Relaxed surfaces of NaPt2Al (P4/mmm)

Miller indices refer to the conventional cell with roughly a = 2.9 Å, c = 7.6 Å. A slab's termination, or an adsorbate's site, needn't be the most stable one. Unless it was free, the lattice is the bulk crystal's, which may come from another functional.

A (001) slab (4 Al, 4 Na and 8 Pt atoms), relaxed in RPBE:
16
Lattice="4.1554 0 0 0 4.1554 0 0 0 30.6685" pbc="T T F"
Na 0 0 7.64
Pt 2.078 0 9.803
Pt 0 2.078 9.803
Al 0 0 11.379
Al 2.078 2.078 11.361
Pt 2.078 0 12.954
Pt 0 2.078 12.954
Na 0 0 15.336
Na 2.078 2.078 15.333
Pt 2.078 0 17.714
Pt 0 2.078 17.714
Al 0 0 19.307
Al 2.078 2.078 19.29
Pt 2.078 0 20.865
Pt 0 2.078 20.865
Na 2.078 2.078 23.028

A (001) slab with O added as an adsorbate (16 Al, 16 Na, 1 O and 32 Pt atoms), relaxed in RPBE with the first 36 atoms held:
65
Lattice="8.3108 0 0 0 8.3108 0 0 0 30.6685" pbc="T T F"
Na 0 0 6.39
Na 4.155 0 6.39
Na 0 4.155 6.39
Na 4.155 4.155 6.39
Pt 2.078 0 8.553
Pt 6.233 0 8.553
Pt 0 2.078 8.553
Pt 4.155 2.078 8.553
Pt 2.078 4.155 8.553
Pt 6.233 4.155 8.553
Pt 0 6.233 8.553
Pt 4.155 6.233 8.553
Al 0 0 10.129
Al 4.155 0 10.129
Al 2.078 2.078 10.111
Al 6.233 2.078 10.111
Al 0 4.155 10.129
Al 4.155 4.155 10.129
Al 2.078 6.233 10.111
Al 6.233 6.233 10.111
Pt 2.078 0 11.704
Pt 6.233 0 11.704
Pt 0 2.078 11.704
Pt 4.155 2.078 11.704
Pt 2.078 4.155 11.704
Pt 6.233 4.155 11.704
Pt 0 6.233 11.704
Pt 4.155 6.233 11.704
Na 0 0 14.086
Na 4.155 0 14.086
Na 2.078 2.078 14.083
Na 6.233 2.078 14.083
Na 0 4.155 14.086
Na 4.155 4.155 14.086
Na 2.078 6.233 14.083
Na 6.233 6.233 14.083
Pt 2.082 0 16.462
Pt 6.228 0 16.462
Pt 0 2.082 16.462
Pt 4.155 2.09 16.483
Pt 2.09 4.155 16.483
Pt 6.221 4.155 16.483
Pt 0 6.228 16.462
Pt 4.155 6.221 16.483
Al 0 0 18.035
Al 4.155 0 18.06
Al 2.096 2.096 18.069
Al 6.215 2.096 18.069
Al 0 4.155 18.06
Al 4.155 4.155 18.144
Al 2.096 6.215 18.069
Al 6.215 6.215 18.069
Pt 2.095 0 19.583
Pt 6.215 0 19.583
Pt 0 2.095 19.583
Pt 0 6.215 19.583
Pt 4.155 2.07 19.687
Pt 2.07 4.155 19.687
Pt 6.241 4.155 19.687
Pt 4.155 6.241 19.687
Na 1.566 1.564 22.115
Na 6.749 1.563 22.116
Na 1.566 6.746 22.115
Na 6.749 6.747 22.116
O 0.003 0 22.751

A (001) slab with O added as an adsorbate (16 Al, 16 Na, 1 O and 32 Pt atoms), relaxed in RPBE with the first 36 atoms held:
65
Lattice="8.3108 0 0 0 8.3108 0 0 0 30.6685" pbc="T T F"
Na 0 0 6.39
Na 4.155 0 6.39
Na 0 4.155 6.39
Na 4.155 4.155 6.39
Pt 2.078 0 8.553
Pt 6.233 0 8.553
Pt 0 2.078 8.553
Pt 4.155 2.078 8.553
Pt 2.078 4.155 8.553
Pt 6.233 4.155 8.553
Pt 0 6.233 8.553
Pt 4.155 6.233 8.553
Al 0 0 10.129
Al 4.155 0 10.129
Al 2.078 2.078 10.111
Al 6.233 2.078 10.111
Al 0 4.155 10.129
Al 4.155 4.155 10.129
Al 2.078 6.233 10.111
Al 6.233 6.233 10.111
Pt 2.078 0 11.704
Pt 6.233 0 11.704
Pt 0 2.078 11.704
Pt 4.155 2.078 11.704
Pt 2.078 4.155 11.704
Pt 6.233 4.155 11.704
Pt 0 6.233 11.704
Pt 4.155 6.233 11.704
Na 0 0 14.086
Na 4.155 0 14.086
Na 2.078 2.078 14.083
Na 6.233 2.078 14.083
Na 0 4.155 14.086
Na 4.155 4.155 14.086
Na 2.078 6.233 14.083
Na 6.233 6.233 14.083
Pt 0 2.077 16.541
Pt 4.155 2.077 16.462
Pt 2.076 4.157 16.458
Pt 6.234 4.157 16.458
Pt 0 6.236 16.464
Pt 4.155 6.232 16.474
Pt 2.075 8.31 16.457
Pt 6.236 8.31 16.457
Al 4.155 0.002 18.035
Al 4.155 4.152 18.037
Al 2.076 6.234 18.029
Al 6.235 6.234 18.029
Al 0 0.013 18.08
Al 2.068 2.077 18.058
Al 6.243 2.077 18.058
Al 0 4.144 18.077
Pt 4.155 2.077 19.606
Pt 2.113 4.177 19.606
Pt 6.198 4.177 19.606
Pt 0 6.234 19.599
Pt 4.155 6.233 19.641
Pt 2.115 8.288 19.608
Pt 6.196 8.288 19.608
Pt 0 2.078 19.697
O 0 2.073 21.722
Na 2.043 6.234 21.791
Na 6.268 6.234 21.791
Na 2.185 2.083 21.889
Na 6.126 2.083 21.889

A (001) slab with O added as an adsorbate (16 Al, 16 Na, 1 O and 32 Pt atoms), relaxed in RPBE with the first 36 atoms held:
65
Lattice="8.3108 0 0 0 8.3108 0 0 0 30.6685" pbc="T T F"
Na 0 0 6.39
Na 4.155 0 6.39
Na 0 4.155 6.39
Na 4.155 4.155 6.39
Pt 2.078 0 8.553
Pt 6.233 0 8.553
Pt 0 2.078 8.553
Pt 4.155 2.078 8.553
Pt 2.078 4.155 8.553
Pt 6.233 4.155 8.553
Pt 0 6.233 8.553
Pt 4.155 6.233 8.553
Al 0 0 10.129
Al 4.155 0 10.129
Al 2.078 2.078 10.111
Al 6.233 2.078 10.111
Al 0 4.155 10.129
Al 4.155 4.155 10.129
Al 2.078 6.233 10.111
Al 6.233 6.233 10.111
Pt 2.078 0 11.704
Pt 6.233 0 11.704
Pt 0 2.078 11.704
Pt 4.155 2.078 11.704
Pt 2.078 4.155 11.704
Pt 6.233 4.155 11.704
Pt 0 6.233 11.704
Pt 4.155 6.233 11.704
Na 0 0 14.086
Na 4.155 0 14.086
Na 2.078 2.078 14.083
Na 6.233 2.078 14.083
Na 0 4.155 14.086
Na 4.155 4.155 14.086
Na 2.078 6.233 14.083
Na 6.233 6.233 14.083
Pt 2.019 0 16.436
Pt 2.107 4.155 16.439
Pt 6.3 0 16.483
Pt 8.302 2.015 16.462
Pt 4.161 2.109 16.452
Pt 6.201 4.155 16.464
Pt 4.161 6.201 16.452
Pt 8.302 6.296 16.462
Al 4.163 0 17.919
Al 0.005 4.155 17.921
Al 2.02 2.031 18.009
Al 2.02 6.279 18.009
Al 6.289 2.013 18.051
Al 4.144 4.155 18.083
Al 6.289 6.298 18.051
Pt 2.12 0 19.558
Pt 0.009 2.114 19.634
Pt 4.141 2.052 19.578
Pt 2.048 4.155 19.592
Pt 6.256 4.155 19.566
Pt 0.009 6.196 19.634
Pt 4.141 6.259 19.578
Pt 6.205 0 19.693
Al 0.035 0 21.013
Na 6.189 2.167 21.815
Na 6.189 6.144 21.815
Na 2.044 1.862 22
Na 2.044 6.449 22
O 0.626 0 22.632

A (001) slab with CO added as an adsorbate (16 Al, 1 C, 16 Na, 1 O and 32 Pt atoms), relaxed in RPBE with the first 36 atoms held:
66
Lattice="8.3108 0 0 0 8.3108 0 0 0 30.6685" pbc="T T F"
Na 0 0 6.39
Na 4.155 0 6.39
Na 0 4.155 6.39
Na 4.155 4.155 6.39
Pt 2.078 0 8.553
Pt 6.233 0 8.553
Pt 0 2.078 8.553
Pt 4.155 2.078 8.553
Pt 2.078 4.155 8.553
Pt 6.233 4.155 8.553
Pt 0 6.233 8.553
Pt 4.155 6.233 8.553
Al 0 0 10.129
Al 4.155 0 10.129
Al 2.078 2.078 10.111
Al 6.233 2.078 10.111
Al 0 4.155 10.129
Al 4.155 4.155 10.129
Al 2.078 6.233 10.111
Al 6.233 6.233 10.111
Pt 2.078 0 11.704
Pt 6.233 0 11.704
Pt 0 2.078 11.704
Pt 4.155 2.078 11.704
Pt 2.078 4.155 11.704
Pt 6.233 4.155 11.704
Pt 0 6.233 11.704
Pt 4.155 6.233 11.704
Na 0 0 14.086
Na 4.155 0 14.086
Na 2.078 2.078 14.083
Na 6.233 2.078 14.083
Na 0 4.155 14.086
Na 4.155 4.155 14.086
Na 2.078 6.233 14.083
Na 6.233 6.233 14.083
Pt 2.091 0.012 16.437
Pt 0.012 2.091 16.437
Pt 6.219 4.142 16.445
Pt 4.142 6.219 16.445
Pt 6.233 0 16.53
Pt 4.156 2.087 16.456
Pt 2.087 4.156 16.456
Pt 0 6.233 16.53
Al 0.038 0.038 17.996
Al 4.14 0 18.026
Al 2.094 2.094 18.031
Al 6.241 2.084 18.028
Al 0 4.141 18.026
Al 2.084 6.241 18.029
Al 6.199 6.199 18.002
Al 4.149 4.149 18.061
Pt 2.095 0.016 19.593
Pt 0.016 2.095 19.592
Pt 4.182 2.059 19.617
Pt 6.243 4.14 19.597
Pt 2.059 4.183 19.617
Pt 4.14 6.243 19.597
Pt 8.268 6.281 19.716
Pt 6.281 8.268 19.715
C 7.475 7.476 21.167
Na 6.268 2.015 21.809
Na 2.127 2.127 21.767
Na 2.017 6.268 21.809
Na 5.714 5.712 22.007
O 7.571 7.574 22.386

A (001) slab with CO added as an adsorbate (16 Al, 1 C, 16 Na, 1 O and 32 Pt atoms), relaxed in RPBE with the first 36 atoms held:
66
Lattice="8.3108 0 0 0 8.3108 0 0 0 30.6685" pbc="T T F"
Na 0 0 6.39
Na 4.155 0 6.39
Na 0 4.155 6.39
Na 4.155 4.155 6.39
Pt 2.078 0 8.553
Pt 6.233 0 8.553
Pt 0 2.078 8.553
Pt 4.155 2.078 8.553
Pt 2.078 4.155 8.553
Pt 6.233 4.155 8.553
Pt 0 6.233 8.553
Pt 4.155 6.233 8.553
Al 0 0 10.129
Al 4.155 0 10.129
Al 2.078 2.078 10.111
Al 6.233 2.078 10.111
Al 0 4.155 10.129
Al 4.155 4.155 10.129
Al 2.078 6.233 10.111
Al 6.233 6.233 10.111
Pt 2.078 0 11.704
Pt 6.233 0 11.704
Pt 0 2.078 11.704
Pt 4.155 2.078 11.704
Pt 2.078 4.155 11.704
Pt 6.233 4.155 11.704
Pt 0 6.233 11.704
Pt 4.155 6.233 11.704
Na 0 0 14.086
Na 4.155 0 14.086
Na 2.078 2.078 14.083
Na 6.233 2.078 14.083
Na 0 4.155 14.086
Na 4.155 4.155 14.086
Na 2.078 6.233 14.083
Na 6.233 6.233 14.083
Pt 0 2.085 16.449
Pt 4.156 2.077 16.442
Pt 4.156 6.226 16.446
Pt 2.075 4.152 16.455
Pt 6.237 4.153 16.455
Pt 0.001 6.242 16.545
Pt 2.071 8.309 16.451
Pt 6.24 8.309 16.451
Al 4.156 0.001 18.001
Al 2.074 2.072 18.014
Al 6.238 2.073 18.013
Al 4.156 4.148 18.02
Al 2.077 6.224 18.034
Al 6.235 6.224 18.035
Al 0.001 0.018 18.055
Al 0 4.158 18.063
Pt 2.112 0.006 19.593
Pt 6.201 0.007 19.593
Pt 0 2.079 19.604
Pt 4.156 2.076 19.602
Pt 2.084 4.135 19.596
Pt 6.228 4.136 19.597
Pt 4.156 6.233 19.56
Pt 0.001 6.244 19.863
C 0.013 6.961 21.603
Na 2.093 2.051 21.772
Na 6.217 2.054 21.771
Na 2.441 6.018 21.861
Na 5.883 6.03 21.853
O 0.024 7.342 22.739

A (001) slab (16 Al, 16 Na and 32 Pt atoms), relaxed in RPBE with the first 36 atoms held:
64
Lattice="8.3108 0 0 0 8.3108 0 0 0 30.6685" pbc="T T F"
Na 0 0 6.39
Na 4.155 0 6.39
Na 0 4.155 6.39
Na 4.155 4.155 6.39
Pt 2.078 0 8.553
Pt 6.233 0 8.553
Pt 0 2.078 8.553
Pt 4.155 2.078 8.553
Pt 2.078 4.155 8.553
Pt 6.233 4.155 8.553
Pt 0 6.233 8.553
Pt 4.155 6.233 8.553
Al 0 0 10.129
Al 4.155 0 10.129
Al 2.078 2.078 10.111
Al 6.233 2.078 10.111
Al 0 4.155 10.129
Al 4.155 4.155 10.129
Al 2.078 6.233 10.111
Al 6.233 6.233 10.111
Pt 2.078 0 11.704
Pt 6.233 0 11.704
Pt 0 2.078 11.704
Pt 4.155 2.078 11.704
Pt 2.078 4.155 11.704
Pt 6.233 4.155 11.704
Pt 0 6.233 11.704
Pt 4.155 6.233 11.704
Na 0 0 14.086
Na 4.155 0 14.086
Na 2.078 2.078 14.083
Na 6.233 2.078 14.083
Na 0 4.155 14.086
Na 4.155 4.155 14.086
Na 2.078 6.233 14.083
Na 6.233 6.233 14.083
Pt 2.08 0.002 16.469
Pt 6.235 0.002 16.469
Pt 0.002 2.08 16.469
Pt 4.158 2.08 16.468
Pt 2.08 4.158 16.468
Pt 6.235 4.158 16.468
Pt 0.002 6.235 16.469
Pt 4.158 6.236 16.468
Al 2.08 2.081 18.044
Al 6.236 2.08 18.045
Al 2.08 6.236 18.044
Al 6.235 6.235 18.045
Al 0.003 0.003 18.061
Al 4.158 0.003 18.061
Al 0.002 4.158 18.061
Al 4.158 4.158 18.061
Pt 2.08 0.003 19.619
Pt 6.236 0.002 19.619
Pt 0.003 2.081 19.619
Pt 4.158 2.081 19.619
Pt 2.081 4.158 19.619
Pt 6.236 4.158 19.62
Pt 0.002 6.236 19.619
Pt 4.158 6.236 19.62
Na 2.08 2.08 21.777
Na 6.236 2.078 21.777
Na 2.077 6.237 21.777
Na 6.233 6.233 21.777
